Relaxed structures from a DFT study of the 180° domain wall on (11-20) in wurtzite Al0.750Mg0.125Zr0.125N

They can include metastable forms and reference structures, such as a clean host or a free molecule. Learned potentials proposed many of the starting structures, and made any amorphous part.

The alloy with the wall at one place (90 Al, 15 Mg, 120 N and 15 Zr atoms), relaxed in r2SCAN+rVV10:
240
Lattice="10.0386 0 -0.0077 0 11.1164 -0.0115 -0.0189 2.7533 24.1378" pbc="T T T"
N 7.776 3.025 0.836
Al 9.77 3.072 0.826
N 0.282 4.873 0.816
Al 7.325 4.857 0.812
N 2.771 8.638 0.842
N 8.011 8.57 0.796
N 5.348 10.266 0.794
N 0.271 10.472 0.849
Al 2.198 10.451 0.802
Mg 7.472 10.476 0.775
N 2.691 3.079 0.873
Zr 4.793 3.121 0.904
Al 2.183 4.9 0.891
N 5.393 5.075 0.895
Al 4.69 8.565 0.914
Al 9.897 8.622 0.871
N 7.952 5.776 2.282
Al 9.827 5.864 2.345
N 0.404 7.603 2.321
N 2.752 0.31 2.356
N 0.261 2.142 2.405
Al 2.146 2.109 2.423
Al 4.678 5.903 2.411
Al 2.258 7.712 2.433
Mg 7.253 7.739 2.427
Zr 4.846 11.281 2.412
Al 9.747 11.387 2.442
N 7.842 0.296 2.548
Al 7.376 2.064 2.457
N 2.778 5.803 2.454
N 5.183 7.668 2.47
N 5.464 2.135 2.603
N 5.325 4.815 3.885
N 2.838 8.713 3.939
N 2.781 3.039 3.989
Al 9.827 2.982 4.041
N 0.181 4.889 4.037
Al 2.142 4.855 3.997
Zr 7.452 4.894 4.006
Al 4.721 8.617 4.013
Mg 9.82 8.619 4.019
Al 2.209 10.505 4.026
N 0.353 10.621 4.029
N 7.923 2.915 4.064
Al 4.696 3.007 4.081
N 7.797 8.67 4.096
Al 7.338 10.438 4.098
N 5.391 10.391 4.197
N 2.889 11.477 5.497
N 0.345 2.134 5.628
Al 2.244 2.106 5.623
N 5.346 2.165 5.63
N 2.724 5.633 5.6
Mg 2.18 7.693 5.621
N 5.397 7.708 5.562
Al 7.371 7.769 5.582
N 7.863 11.441 5.628
Al 9.782 11.403 5.609
Al 4.742 11.464 5.631
Al 7.267 2.084 5.656
Zr 4.755 5.754 5.652
Al 9.8 5.841 5.718
N 7.808 5.886 5.817
N 0.18 7.602 5.763
N 2.836 3.009 7.245
N 7.872 2.986 7.218
Al 9.79 2.966 7.23
Al 2.167 4.808 7.207
N 7.757 8.749 7.151
Al 9.784 8.659 7.17
N 0.171 10.46 7.2
Mg 2.222 10.523 7.225
Al 7.326 10.616 7.209
N 5.393 10.706 7.228
Al 4.744 2.964 7.266
N 5.432 4.724 7.261
N 0.268 4.822 7.26
Al 7.312 4.771 7.308
Zr 4.819 8.719 7.295
N 2.839 8.562 7.364
N 0.37 2.034 8.726
N 2.692 5.852 8.705
Al 2.237 2.015 8.822
N 5.351 2.121 8.832
Al 7.268 2.119 8.836
Al 9.805 5.745 8.843
N 0.152 7.671 8.846
Al 2.146 7.677 8.823
Zr 7.471 7.66 8.833
N 7.864 11.438 8.803
Al 9.785 11.38 8.786
N 7.869 5.617 8.914
Mg 4.777 5.759 8.88
N 2.892 11.403 8.949
Al 4.747 11.434 8.882
N 5.423 7.682 8.992
N 5.397 10.342 10.274
Al 4.785 2.965 10.423
N 7.719 3.018 10.418
N 2.76 8.561 10.447
N 0.352 10.477 10.388
Al 7.263 10.583 10.37
N 2.859 2.858 10.459
Mg 9.768 2.944 10.458
Zr 2.324 4.849 10.454
Al 7.185 4.759 10.507
N 0.301 4.972 10.471
Al 4.689 8.635 10.465
Al 9.883 8.689 10.452
N 7.979 8.801 10.46
Al 2.252 10.484 10.456
N 5.247 4.819 10.622
N 5.352 2.076 11.928
N 7.869 11.471 11.858
Al 7.277 2.071 11.95
Al 9.822 5.803 12.041
Al 4.713 5.903 12.049
N 0.221 7.651 12.032
Al 2.203 7.709 12.048
N 5.275 7.699 12.042
Mg 4.82 11.263 12
Al 9.8 11.362 12.017
Al 2.248 1.945 12.06
N 7.863 5.674 12.067
Zr 7.397 7.683 12.077
N 2.745 11.285 12.067
N 0.377 2.024 12.173
N 2.782 5.934 12.156
N 9.886 10.34 13.57
Al 0.466 3.023 13.73
Zr 5.223 3.037 13.668
N 7.36 3.015 13.67
N 2.51 3.067 13.707
Al 8.02 4.735 13.721
N 9.942 4.855 13.693
N 4.792 5.056 13.694
Al 0.428 8.643 13.708
N 2.368 8.57 13.697
Al 2.891 10.424 13.725
Mg 7.847 10.553 13.652
Al 2.863 4.939 13.774
Al 5.287 8.606 13.769
N 7.215 8.616 13.835
N 4.816 10.35 13.836
N 9.898 7.571 15.178
Mg 0.386 11.393 15.226
Al 2.863 2.06 15.345
Al 7.963 2.169 15.284
N 9.827 2.281 15.294
N 7.306 5.568 15.3
Al 0.441 5.775 15.296
N 2.323 5.824 15.328
Al 5.388 5.776 15.266
N 4.883 7.593 15.315
Al 2.905 7.678 15.292
Al 5.35 11.347 15.295
N 2.44 11.39 15.262
N 7.236 11.572 15.294
N 4.775 2.017 15.414
Zr 7.886 7.561 15.402
N 4.761 4.74 16.705
N 2.52 8.69 16.771
Al 2.914 10.501 16.844
Al 0.388 3.037 16.901
N 2.286 3.02 16.879
Al 5.419 2.957 16.889
N 7.331 3.023 16.93
Al 2.826 4.816 16.874
Al 7.993 4.787 16.933
N 9.873 4.901 16.9
Mg 0.488 8.627 16.931
Al 5.224 8.613 16.891
N 4.938 10.476 16.934
Zr 7.801 10.502 16.936
N 9.778 10.527 17.01
N 7.221 8.474 17.123
N 2.299 11.476 18.347
Zr 5.334 5.721 18.439
N 4.809 7.662 18.426
Al 2.868 2.129 18.48
N 4.808 2.161 18.481
Al 7.936 2.177 18.541
N 9.831 2.15 18.505
N 2.336 5.62 18.488
Al 0.435 5.762 18.54
N 7.449 5.773 18.515
Mg 2.716 7.643 18.499
Al 0.431 11.434 18.482
Al 5.365 11.479 18.477
Al 8.044 7.616 18.627
N 9.913 7.576 18.638
N 7.288 11.509 18.668
N 4.816 10.551 19.982
Al 0.4 3.019 20.102
N 2.278 2.995 20.1
Al 5.4 3.046 20.067
N 7.327 3.089 20.078
Al 2.823 4.824 20.125
N 4.723 4.784 20.091
N 9.893 4.845 20.127
Al 7.996 4.867 20.142
Zr 5.308 8.598 20.14
Mg 2.724 10.47 20.059
Al 8.026 10.505 20.107
N 9.945 10.473 20.125
Al 0.464 8.559 20.174
N 7.457 8.627 20.175
N 2.323 8.513 20.277
N 7.336 11.494 21.593
N 4.694 13.363 21.581
Al 0.389 5.789 21.733
N 2.294 5.767 21.736
N 7.47 5.805 21.669
Al 8.002 7.573 21.72
Al 0.516 11.406 21.715
Zr 5.213 11.46 21.746
N 9.88 13.2 21.679
Al 2.812 13.297 21.732
Al 7.97 13.316 21.659
Mg 5.41 5.753 21.756
Al 2.841 7.615 21.792
N 9.885 7.643 21.756
N 4.733 7.692 21.865
N 2.415 11.453 21.864
N 7.49 3.101 23.164
Al 7.955 4.853 23.233
Al 0.286 3.043 23.307
N 2.232 3.048 23.31
Mg 5.444 3.045 23.279
Al 2.797 4.827 23.3
N 9.878 4.891 23.313
N 7.307 8.391 23.266
Al 0.447 8.548 23.298
N 0.004 10.403 23.272
Zr 7.952 10.368 23.252
N 4.694 4.859 23.373
N 2.337 8.55 23.389
Al 5.372 8.561 23.354
N 4.812 10.322 23.444
Al 2.793 10.387 23.369

The alloy with the wall at one place (90 Al, 15 Mg, 120 N and 15 Zr atoms), relaxed in r2SCAN+rVV10:
240
Lattice="10.0386 0 -0.0079 0 11.1164 -0.0072 -0.0193 2.7626 24.1322" pbc="T T T"
N 0.387 10.344 0.728
N 7.674 3.028 0.82
Al 9.745 3.032 0.85
N 2.808 3.076 0.814
Zr 4.93 3.061 0.809
Al 7.334 4.844 0.837
N 0.247 4.857 0.804
N 5.403 5.089 0.849
N 2.815 8.594 0.841
Al 9.91 8.614 0.841
Al 2.275 10.432 0.819
Mg 7.315 10.575 0.798
Al 2.164 4.863 0.913
N 7.956 8.635 0.922
Al 4.711 8.668 0.885
N 5.238 10.389 0.949
N 0.333 7.546 2.301
N 2.758 0.316 2.393
Mg 9.915 0.324 2.372
N 7.881 0.425 2.438
Al 2.204 2.145 2.423
N 0.353 2.328 2.437
N 7.941 5.621 2.432
Al 4.667 5.83 2.385
Al 9.846 5.753 2.42
Al 2.219 7.668 2.401
N 5.207 7.653 2.445
Al 4.678 11.325 2.408
N 5.362 1.994 2.542
Al 7.297 2.133 2.476
N 2.784 5.788 2.458
Zr 7.303 7.588 2.499
N 5.4 4.768 3.804
N 2.752 8.671 3.928
N 2.832 3.049 4.008
Al 4.725 2.976 4.01
Al 9.798 3.047 4.042
Al 2.187 4.842 4.043
Al 7.324 4.787 4.016
Al 4.624 8.673 3.975
Al 2.177 10.524 4.026
N 5.253 10.465 4.033
Zr 7.392 10.53 4.044
N 7.875 3.02 4.061
N 0.292 4.902 4.071
Mg 9.972 8.586 4.072
N 7.878 8.533 4.151
N 0.311 10.56 4.163
Zr 4.822 5.755 5.547
N 5.451 7.728 5.453
N 2.852 11.482 5.532
Al 4.701 11.483 5.548
Al 2.247 2.139 5.62
N 5.342 2.172 5.603
N 2.789 5.651 5.635
N 7.763 5.762 5.613
N 0.344 2.172 5.655
Al 7.264 2.204 5.668
Al 9.75 5.793 5.673
Al 7.446 7.638 5.702
Mg 2.145 7.652 5.667
Al 9.836 11.446 5.672
N 0.104 7.574 5.826
N 7.9 11.551 5.754
N 5.435 10.624 7.099
N 2.824 3.032 7.245
Al 4.733 3.057 7.193
N 7.882 3.096 7.195
Al 9.776 3.055 7.216
N 5.418 4.806 7.213
Zr 4.871 8.626 7.238
Mg 2.172 10.47 7.2
Al 7.381 10.544 7.232
N 0.278 4.865 7.257
Al 2.187 4.859 7.268
Al 7.306 4.875 7.255
N 7.721 8.633 7.319
Al 9.716 8.603 7.28
N 0.114 10.453 7.27
N 2.884 8.545 7.368
N 5.436 2.236 8.706
N 0.285 2.134 8.804
Al 7.324 2.259 8.793
N 2.672 5.806 8.838
N 7.863 5.83 8.803
Al 9.789 5.823 8.83
Al 2.179 7.628 8.839
Al 9.773 11.445 8.784
N 7.812 11.531 8.77
Al 2.17 2.177 8.854
Mg 4.718 5.795 8.875
Al 7.285 7.614 8.909
N 0.281 7.667 8.855
Zr 4.769 11.477 8.881
N 5.409 7.738 9.008
N 2.723 11.474 8.964
N 7.935 3.135 10.295
N 2.639 3.084 10.416
Mg 4.722 3.088 10.392
Al 9.833 3.078 10.409
N 0.264 4.93 10.444
Al 2.181 4.879 10.393
Al 7.366 4.867 10.383
Al 9.871 8.541 10.427
N 2.674 8.629 10.409
Al 4.617 8.647 10.424
Al 2.11 10.443 10.414
N 0.104 10.453 10.412
N 5.46 4.908 10.492
N 7.947 8.391 10.466
N 5.35 10.345 10.515
Zr 7.531 10.428 10.51
N 4.667 1.906 12.042
Al 2.733 2.059 12.011
N 2.288 11.325 12.046
N 0.008 2.135 12.072
Mg 7.956 2.183 12.095
Al 0.42 5.817 12.106
N 2.385 5.844 12.085
N 7.526 5.788 12.134
Zr 5.405 5.94 12.14
Al 8.08 7.577 12.119
N 9.986 7.636 12.123
Al 2.775 7.709 12.095
N 4.69 7.857 12.083
Al 5.377 11.337 12.142
Al 0.376 11.402 12.147
N 7.238 11.464 12.145
N 7.24 8.481 13.542
N 2.391 3.059 13.641
Al 5.354 8.671 13.609
N 9.887 10.358 13.551
Al 0.44 3.029 13.678
Zr 5.283 2.957 13.667
Al 8.025 4.833 13.711
Al 2.803 4.895 13.684
N 9.921 4.905 13.682
N 2.351 8.617 13.693
Al 0.465 8.656 13.655
Al 2.868 10.505 13.668
N 4.833 10.459 13.714
Mg 7.909 10.489 13.725
N 7.322 3.122 13.796
N 4.705 4.927 13.811
N 4.849 7.586 15.125
N 2.362 11.477 15.125
N 9.792 2.274 15.249
Al 2.842 7.623 15.22
Mg 0.344 11.405 15.239
Al 2.822 2.112 15.29
Al 7.937 2.155 15.33
N 7.298 5.703 15.296
Al 0.436 5.786 15.298
N 2.318 5.816 15.266
Al 5.373 5.764 15.333
Zr 7.894 7.678 15.283
N 9.956 7.668 15.274
Al 5.415 11.395 15.286
N 4.788 2.074 15.449
N 7.316 11.464 15.419
N 2.235 3.151 16.729
Al 0.371 3.079 16.823
Mg 2.699 10.466 16.799
N 4.791 10.491 16.783
Al 5.424 3.12 16.91
N 7.335 3.093 16.904
Al 2.866 4.885 16.868
N 4.801 4.923 16.891
Al 7.932 4.866 16.919
N 9.822 4.939 16.858
N 2.385 8.411 16.864
Zr 5.206 8.545 16.93
Al 0.466 8.569 16.942
Al 7.985 10.544 16.895
N 9.88 10.361 17.034
N 7.34 8.672 17.055
N 7.279 11.507 18.386
N 9.872 13.215 18.434
Al 7.94 2.202 18.458
Mg 2.747 2.262 18.48
N 4.845 2.386 18.49
Al 0.379 5.745 18.495
N 2.287 5.733 18.513
Al 5.377 5.735 18.526
N 7.297 5.812 18.465
Al 2.812 7.552 18.485
Al 7.974 7.58 18.547
N 9.876 7.613 18.489
Al 0.52 11.404 18.488
Zr 5.085 11.514 18.515
N 4.694 7.479 18.565
N 2.418 11.366 18.608
N 9.758 4.806 19.948
N 7.325 3.059 20.042
N 2.268 8.603 19.991
Zr 7.896 10.45 20.016
Al 0.365 3.044 20.077
Al 5.402 3.087 20.126
Al 2.886 4.819 20.115
N 4.83 4.898 20.126
Al 7.91 4.868 20.056
N 7.469 8.444 20.137
Al 0.364 8.579 20.078
Al 2.837 10.435 20.137
N 9.963 10.476 20.105
N 2.215 3.104 20.226
Mg 5.392 8.471 20.183
N 4.773 10.405 20.228
N 4.718 13.155 21.517
N 7.21 11.541 21.614
Al 7.921 13.351 21.649
Mg 0.289 5.697 21.713
N 2.35 5.676 21.718
Al 5.452 5.762 21.702
N 7.386 5.78 21.687
Al 8.026 7.555 21.715
N 9.929 7.764 21.717
Al 0.444 11.414 21.722
Al 5.275 11.428 21.704
Al 2.858 13.237 21.671
N 9.831 13.194 21.654
Zr 2.784 7.622 21.766
N 2.327 11.334 21.767
N 4.84 7.557 21.9
N 7.355 3.065 23.14
N 4.78 4.874 23.187
N 9.859 10.44 23.248
Mg 5.303 2.928 23.253
Al 0.356 2.993 23.295
N 2.335 2.994 23.287
Al 2.859 4.773 23.268
Al 7.919 4.777 23.268
N 7.372 8.454 23.28
Al 0.343 8.623 23.331
Al 5.415 8.614 23.298
N 4.928 10.449 23.324
Al 2.892 10.457 23.344
Zr 7.782 10.474 23.284
N 9.803 4.765 23.434
N 2.279 8.684 23.482

The alloy with the wall at one place (90 Al, 15 Mg, 120 N and 15 Zr atoms), relaxed in r2SCAN+rVV10:
240
Lattice="10.0386 0 0 0 11.1164 0 -0.0384 2.7469 24.1339" pbc="T T T"
N 0.388 10.344 0.728
N 7.677 3.029 0.818
N 2.81 3.077 0.813
Zr 4.932 3.063 0.804
Al 7.337 4.846 0.835
N 0.249 4.858 0.804
N 5.407 5.091 0.847
N 2.816 8.595 0.843
Al 2.276 10.432 0.819
Mg 7.317 10.575 0.796
Al 9.748 3.033 0.856
Al 2.167 4.863 0.913
N 7.957 8.635 0.922
Al 9.912 8.615 0.85
Al 4.713 8.668 0.883
N 5.239 10.388 0.943
N 0.334 7.547 2.304
N 2.759 0.316 2.394
Mg 9.92 0.324 2.382
N 7.885 0.426 2.436
Al 2.207 2.146 2.421
N 0.356 2.329 2.436
N 7.945 5.622 2.431
Al 4.669 5.832 2.381
Al 9.849 5.754 2.426
Al 2.221 7.669 2.403
N 5.21 7.654 2.443
Al 4.68 11.326 2.407
N 5.365 1.994 2.535
Al 7.301 2.134 2.473
N 2.787 5.789 2.458
Zr 7.306 7.589 2.499
N 5.405 4.768 3.797
N 2.755 8.669 3.932
Al 4.73 2.976 4
Al 9.803 3.048 4.049
N 2.837 3.05 4.006
Al 2.192 4.845 4.045
Al 7.328 4.787 4.014
Al 4.627 8.673 3.972
Al 2.18 10.522 4.03
N 5.254 10.466 4.02
Zr 7.393 10.532 4.042
N 7.88 3.021 4.059
N 0.296 4.905 4.069
Mg 9.973 8.586 4.086
N 7.878 8.536 4.152
N 0.315 10.559 4.166
Zr 4.832 5.754 5.541
N 5.446 7.729 5.453
N 2.854 11.479 5.539
Al 4.703 11.481 5.533
Al 2.251 2.137 5.614
N 5.348 2.171 5.59
N 2.799 5.651 5.638
N 7.762 5.761 5.613
N 0.352 2.174 5.654
Al 7.272 2.204 5.665
Al 9.748 5.795 5.677
Al 7.448 7.639 5.703
Mg 2.141 7.651 5.672
Al 9.846 11.45 5.683
N 7.912 11.552 5.75
N 0.104 7.575 5.835
N 5.455 10.598 7.053
N 2.825 3.038 7.242
Al 4.727 3.064 7.172
N 7.905 3.098 7.192
Al 9.793 3.054 7.23
N 5.433 4.801 7.206
N 0.285 4.862 7.242
Zr 4.835 8.62 7.233
Mg 2.183 10.484 7.24
Al 7.392 10.527 7.214
Al 2.18 4.857 7.269
Al 7.32 4.873 7.269
N 7.741 8.633 7.316
Al 9.723 8.611 7.303
N 0.12 10.465 7.284
N 2.849 8.549 7.383
N 5.427 2.253 8.656
N 0.292 2.121 8.804
Al 2.22 2.143 8.832
Al 7.334 2.265 8.769
N 2.603 5.803 8.844
Mg 4.709 5.776 8.83
N 7.904 5.828 8.794
Al 9.868 5.852 8.812
Al 2.176 7.625 8.85
Zr 4.884 11.486 8.832
N 7.745 11.518 8.766
Al 9.781 11.452 8.8
Al 7.301 7.578 8.859
N 0.236 7.703 8.883
N 5.397 7.665 8.924
N 2.833 11.485 8.964
N 7.511 3.137 10.365
Al 8.046 4.856 10.45
Al 0.37 3.059 10.507
N 2.302 3.069 10.477
Mg 5.43 3.072 10.488
Al 2.789 4.879 10.494
N 9.954 4.914 10.491
Al 0.398 8.639 10.514
N 2.308 8.617 10.505
Al 5.409 8.553 10.539
Al 2.887 10.406 10.532
Zr 7.796 10.437 10.546
N 9.901 10.48 10.459
N 4.677 4.89 10.608
N 7.346 8.403 10.559
N 4.919 10.333 10.592
N 4.686 1.938 12.023
Al 2.792 2.073 12.016
N 0.013 2.102 12.094
Mg 7.994 2.169 12.062
Al 0.418 5.825 12.07
N 7.507 5.757 12.089
N 2.326 5.859 12.104
Zr 5.397 5.877 12.106
Al 8.03 7.593 12.083
Al 2.821 7.712 12.076
N 9.906 7.658 12.082
N 4.709 7.821 12.08
N 2.354 11.326 12.054
Al 5.339 11.329 12.148
Al 0.451 11.371 12.098
N 7.176 11.443 12.104
N 9.904 10.36 13.527
N 2.405 3.06 13.648
N 7.237 8.475 13.56
Al 0.452 8.645 13.637
Al 5.349 8.654 13.633
Al 0.445 3.023 13.687
Zr 5.277 2.963 13.685
Al 8.021 4.822 13.7
Al 2.79 4.905 13.693
N 9.916 4.906 13.678
N 2.351 8.601 13.685
N 4.83 10.448 13.738
Al 2.87 10.491 13.7
Mg 7.909 10.495 13.704
N 7.321 3.107 13.786
N 4.701 4.945 13.816
N 4.837 7.586 15.142
N 2.354 11.477 15.139
Al 2.833 7.62 15.225
Mg 0.337 11.401 15.225
Al 2.821 2.11 15.299
Al 7.938 2.155 15.327
N 9.792 2.274 15.262
N 7.296 5.696 15.286
Al 0.429 5.782 15.291
N 2.31 5.814 15.276
Al 5.372 5.771 15.335
Zr 7.897 7.671 15.287
N 9.958 7.668 15.272
Al 5.422 11.389 15.294
N 7.324 11.46 15.411
N 4.788 2.067 15.456
N 2.234 3.15 16.735
Al 0.37 3.079 16.827
Mg 2.696 10.466 16.809
N 4.79 10.494 16.793
Al 5.424 3.12 16.914
N 7.334 3.09 16.903
Al 2.865 4.885 16.872
N 4.8 4.922 16.892
Al 7.929 4.864 16.914
N 9.818 4.939 16.864
N 2.381 8.412 16.867
Zr 5.207 8.548 16.939
Al 0.465 8.569 16.938
Al 7.987 10.542 16.893
N 9.88 10.361 17.038
N 7.34 8.672 17.058
N 7.28 11.507 18.384
N 9.871 2.099 18.451
Al 7.94 2.202 18.457
Mg 2.746 2.262 18.484
N 4.844 2.387 18.493
Al 0.377 5.745 18.493
N 2.286 5.732 18.515
Al 5.375 5.735 18.526
N 7.296 5.811 18.461
Al 2.809 7.551 18.486
Al 7.973 7.58 18.546
N 9.875 7.612 18.495
Al 0.517 11.404 18.487
Zr 5.087 11.516 18.521
N 4.691 7.478 18.569
N 2.414 11.368 18.613
N 7.325 3.059 20.042
N 9.757 4.806 19.955
N 2.267 8.603 19.992
Zr 7.895 10.449 20.014
Al 0.365 3.044 20.077
Al 5.402 3.088 20.127
Al 2.886 4.82 20.115
N 4.83 4.898 20.126
Al 7.91 4.868 20.054
N 7.469 8.443 20.137
Al 0.363 8.578 20.076
Al 2.837 10.435 20.139
N 9.961 10.475 20.113
N 2.215 3.105 20.228
Mg 5.392 8.47 20.184
N 4.772 10.403 20.231
N 4.718 13.154 21.516
N 7.211 11.541 21.613
Al 7.921 13.351 21.648
Mg 0.29 5.697 21.711
N 2.35 5.677 21.718
Al 5.453 5.763 21.701
N 7.387 5.78 21.686
Al 8.027 7.555 21.714
N 9.93 7.764 21.724
Al 0.445 11.414 21.721
Al 5.275 11.427 21.704
Al 2.858 13.237 21.671
N 9.831 13.194 21.662
Zr 2.784 7.622 21.766
N 2.327 11.334 21.768
N 4.84 7.557 21.901
N 7.357 3.066 23.139
Mg 5.305 2.929 23.25
N 4.781 4.874 23.185
Al 0.357 2.993 23.295
N 2.336 2.994 23.288
Al 2.86 4.772 23.267
Al 7.921 4.777 23.266
N 7.374 8.456 23.279
Al 0.345 8.623 23.33
Al 5.417 8.615 23.296
N 4.928 10.449 23.325
N 9.861 10.441 23.257
Al 2.892 10.458 23.345
Zr 7.784 10.475 23.283
N 9.805 4.765 23.441
N 2.281 8.685 23.482

The alloy with the wall at one place (90 Al, 15 Mg, 120 N and 15 Zr atoms), relaxed in r2SCAN+rVV10:
240
Lattice="10.0386 0 0 0 11.1164 0 -0.0384 2.7469 24.1339" pbc="T T T"
N 0.394 10.344 0.734
N 7.682 3.029 0.823
N 2.815 3.077 0.82
Zr 4.937 3.062 0.812
Al 7.342 4.845 0.84
N 0.255 4.858 0.809
N 2.822 8.595 0.847
Al 2.281 10.432 0.824
Mg 7.324 10.574 0.802
Al 9.753 3.033 0.862
Al 2.172 4.863 0.918
N 5.411 5.09 0.852
N 7.963 8.635 0.927
Al 9.918 8.614 0.855
Al 4.718 8.668 0.888
N 5.246 10.388 0.953
N 0.341 7.546 2.308
N 2.765 0.316 2.399
Mg 9.924 0.325 2.385
N 7.889 0.426 2.441
Al 2.212 2.146 2.427
N 0.361 2.329 2.442
N 7.95 5.622 2.434
Al 4.674 5.832 2.385
Al 9.854 5.753 2.432
Al 2.227 7.668 2.407
N 5.214 7.654 2.449
Al 4.686 11.326 2.417
N 5.369 1.994 2.544
Al 7.305 2.134 2.478
N 2.792 5.789 2.464
Zr 7.311 7.589 2.503
N 5.408 4.769 3.803
N 2.76 8.671 3.936
Al 4.732 2.978 4.009
N 2.84 3.051 4.013
Al 2.195 4.844 4.049
Al 7.333 4.788 4.017
Al 4.633 8.674 3.977
Al 2.184 10.525 4.032
N 5.261 10.466 4.033
Zr 7.4 10.53 4.046
N 7.883 3.022 4.062
Al 9.806 3.047 4.054
N 0.3 4.903 4.075
Mg 9.982 8.587 4.087
N 7.889 8.535 4.153
N 0.319 10.562 4.169
Zr 4.829 5.759 5.541
N 5.461 7.731 5.454
N 2.861 11.483 5.539
Al 4.709 11.485 5.544
Al 2.254 2.14 5.625
N 5.349 2.174 5.6
N 2.796 5.653 5.642
N 7.773 5.763 5.612
N 0.353 2.174 5.66
Al 7.271 2.205 5.666
Al 9.759 5.793 5.684
Al 7.458 7.639 5.704
Mg 2.153 7.654 5.678
Al 9.843 11.448 5.686
N 0.114 7.574 5.834
N 7.909 11.555 5.753
N 5.451 10.624 7.09
Al 4.738 3.063 7.185
N 7.89 3.097 7.194
Al 9.783 3.052 7.232
N 5.428 4.808 7.203
Zr 4.874 8.631 7.235
Mg 2.171 10.472 7.21
Al 7.401 10.544 7.23
N 2.828 3.036 7.251
N 0.284 4.864 7.262
Al 2.191 4.863 7.277
Al 7.317 4.878 7.255
N 7.737 8.636 7.316
Al 9.734 8.605 7.3
N 0.116 10.456 7.276
N 2.887 8.549 7.385
N 5.438 2.24 8.692
N 0.284 2.132 8.818
Al 7.331 2.257 8.784
N 7.874 5.837 8.797
Al 9.798 5.832 8.833
Al 9.792 11.426 8.821
N 7.823 11.52 8.777
Al 2.172 2.181 8.859
N 2.666 5.802 8.858
Mg 4.731 5.789 8.854
Al 2.195 7.634 8.863
Al 7.306 7.619 8.893
N 0.29 7.68 8.878
Zr 4.762 11.489 8.851
N 5.426 7.751 8.997
N 2.729 11.48 8.966
N 7.932 3.148 10.29
N 2.649 3.083 10.435
Mg 4.709 3.067 10.407
Al 9.792 3.064 10.428
Al 2.141 4.886 10.426
Al 7.345 4.893 10.394
N 0.225 10.432 10.415
N 0.243 4.929 10.465
N 5.493 4.894 10.473
N 7.96 8.401 10.479
Al 9.84 8.543 10.476
N 2.765 8.6 10.465
Al 4.664 8.622 10.464
Zr 7.394 10.418 10.488
Al 2.153 10.452 10.467
N 5.279 10.395 10.559
N 5.236 1.937 11.978
N 0.286 2.123 12.027
Al 2.218 2.094 11.983
Mg 7.381 2.175 11.962
N 2.732 5.821 12.024
Al 9.757 5.839 12.032
Zr 4.848 5.878 12.034
Al 2.211 7.649 12.021
Al 7.301 7.629 12.026
N 5.359 7.849 11.996
N 2.734 11.361 12.012
N 7.966 11.424 12.012
N 7.772 5.808 12.088
N 0.311 7.625 12.052
Al 4.649 11.345 12.073
Al 9.847 11.389 12.066
N 7.299 8.563 13.642
N -0.022 10.363 13.586
Zr 5.259 2.944 13.704
Al 0.397 3.047 13.707
N 2.396 3.046 13.659
Al 7.96 4.82 13.734
Al 2.776 4.873 13.718
N 9.886 4.897 13.695
Al 0.466 8.64 13.675
N 2.396 8.576 13.672
Al 5.384 8.701 13.656
Al 2.781 10.466 13.718
N 4.814 10.46 13.728
N 7.312 3.106 13.811
N 4.71 4.92 13.848
Mg 7.963 10.489 13.754
N 4.845 7.584 15.124
Al 2.857 7.611 15.213
N 2.36 11.471 15.167
Al 2.823 2.099 15.316
Al 7.93 2.153 15.332
N 9.784 2.272 15.269
N 7.289 5.7 15.305
Al 0.427 5.778 15.291
N 2.306 5.81 15.269
Al 5.379 5.768 15.335
Zr 7.923 7.667 15.304
N 9.98 7.661 15.282
Mg 0.358 11.415 15.262
Al 5.415 11.381 15.283
N 7.319 11.464 15.416
N 4.778 2.044 15.487
N 2.231 3.152 16.741
Al 0.368 3.081 16.835
Mg 2.714 10.452 16.822
N 4.805 10.473 16.792
Al 5.422 3.117 16.922
N 7.333 3.09 16.913
Al 2.868 4.883 16.877
N 4.801 4.924 16.899
Al 7.928 4.862 16.926
N 9.818 4.94 16.869
N 2.393 8.4 16.863
Zr 5.22 8.532 16.936
Al 0.479 8.566 16.947
Al 7.987 10.542 16.898
N 7.353 8.669 17.067
N 9.882 10.356 17.051
N 7.284 11.506 18.388
Al 7.942 2.201 18.464
Mg 2.751 2.26 18.49
N 4.847 2.385 18.505
Al 0.382 5.744 18.498
N 2.29 5.731 18.519
Al 5.379 5.733 18.534
N 7.3 5.811 18.471
Al 2.818 7.549 18.488
N 9.883 7.611 18.501
Al 0.523 11.401 18.495
Zr 5.093 11.513 18.515
N 9.874 13.214 18.456
N 4.698 7.476 18.574
Al 7.981 7.579 18.555
N 2.421 11.365 18.617
N 7.33 3.058 20.05
N 9.762 4.804 19.961
N 2.274 8.603 19.994
Zr 7.9 10.449 20.018
Al 0.369 3.043 20.083
Al 5.406 3.086 20.136
Al 2.89 4.818 20.121
N 4.834 4.897 20.134
Al 7.914 4.866 20.062
N 7.476 8.443 20.145
Al 0.371 8.578 20.082
Al 2.846 10.435 20.144
N 9.967 10.475 20.12
N 2.219 3.103 20.234
Mg 5.398 8.472 20.188
N 4.781 10.407 20.232
N 4.723 13.155 21.527
N 7.218 11.541 21.618
Mg 0.296 5.697 21.717
N 2.355 5.676 21.724
Al 5.458 5.763 21.707
N 7.392 5.78 21.692
Al 8.034 7.554 21.72
N 9.937 7.763 21.73
Al 0.451 11.414 21.727
Al 5.282 11.428 21.708
Al 2.864 13.236 21.678
N 9.837 13.194 21.669
Al 7.927 13.351 21.655
Zr 2.79 7.622 21.77
N 2.334 11.333 21.773
N 4.846 7.558 21.904
N 7.362 3.065 23.146
N 4.786 4.875 23.192
Mg 5.31 2.929 23.259
Al 0.363 2.993 23.301
N 2.341 2.994 23.294
Al 2.865 4.773 23.273
Al 7.926 4.777 23.272
N 7.379 8.455 23.285
Al 0.351 8.622 23.336
Al 5.423 8.615 23.301
N 4.934 10.449 23.329
N 9.868 10.44 23.262
Al 2.899 10.457 23.349
Zr 7.79 10.474 23.287
N 9.81 4.765 23.447
N 2.287 8.684 23.487
